Relaxed surfaces of PtAsSe (Pbcn)

Miller indices refer to the conventional cell with roughly a = 14.0 Å, b = 5.9 Å, c = 6.0 Å. A slab's termination, or an adsorbate's site, needn't be the most stable one. Unless it was free, the lattice is the bulk crystal's, which may come from another functional.

A (100) slab (8 As, 8 Pt and 8 Se atoms), relaxed in r2SCAN+rVV10:
24
Lattice="5.899 0 0 0 5.9618 0 0 0 25.7162" pbc="T T F"
Se 3.71 2.74 6.818
Se 2.189 5.721 6.818
Pt 1.494 1.989 7.549
Pt 4.405 4.969 7.549
As 5.166 1.219 7.962
As 0.733 4.2 7.962
As 5.166 1.761 10.354
As 0.733 4.741 10.354
Pt 1.485 0.991 10.796
Pt 4.414 3.972 10.796
Se 3.709 0.243 11.505
Se 2.19 3.224 11.505
Se 0.759 0.243 14.211
Se 5.14 3.224 14.211
Pt 4.435 0.991 14.921
Pt 1.464 3.972 14.921
As 2.217 1.761 15.362
As 3.682 4.741 15.362
As 2.216 1.219 17.754
As 3.683 4.2 17.754
Pt 4.443 1.989 18.167
Pt 1.456 4.969 18.167
Se 0.76 2.74 18.898
Se 5.139 5.721 18.898

A (100) slab (16 As, 16 Pt and 16 Se atoms), relaxed in r2SCAN+rVV10 with the first 24 atoms held:
48
Lattice="5.899 0 0 0 5.9618 0 0 0 39.7166" pbc="T T F"
Se 0.751 0.225 14.11
Se 5.148 3.206 14.11
Pt 4.437 0.979 14.769
Pt 1.462 3.96 14.769
As 2.222 1.751 15.184
As 3.677 4.732 15.184
As 2.222 1.23 17.533
As 3.677 4.211 17.533
Pt 4.437 2.002 17.948
Pt 1.462 4.983 17.948
Se 0.751 2.756 18.606
Se 5.148 5.737 18.606
Se 3.701 2.756 21.11
Se 2.198 5.737 21.11
Pt 1.488 2.002 21.769
Pt 4.411 4.983 21.769
As 5.171 1.23 22.184
As 0.728 4.211 22.184
As 5.171 1.751 24.533
As 0.728 4.732 24.533
Pt 1.488 0.979 24.948
Pt 4.411 3.96 24.948
Se 3.701 0.225 25.606
Se 2.198 3.206 25.606
Se 3.71 2.704 6.7
Se 2.189 5.685 6.7
Pt 1.495 1.952 7.434
Pt 4.404 4.932 7.434
As 5.166 1.183 7.846
As 0.733 4.164 7.846
As 5.166 1.724 10.239
As 0.733 4.705 10.239
Pt 1.487 0.953 10.678
Pt 4.412 3.934 10.678
Se 3.709 0.204 11.387
Se 2.19 3.185 11.387
Se 0.759 0.204 28.329
Se 5.14 3.185 28.329
Pt 4.436 0.953 29.039
Pt 1.463 3.934 29.039
As 2.217 1.724 29.478
As 3.682 4.705 29.478
As 2.217 1.183 31.87
As 3.682 4.164 31.87
Pt 4.444 1.952 32.283
Pt 1.455 4.932 32.283
Se 0.76 2.704 33.017
Se 5.139 5.685 33.017
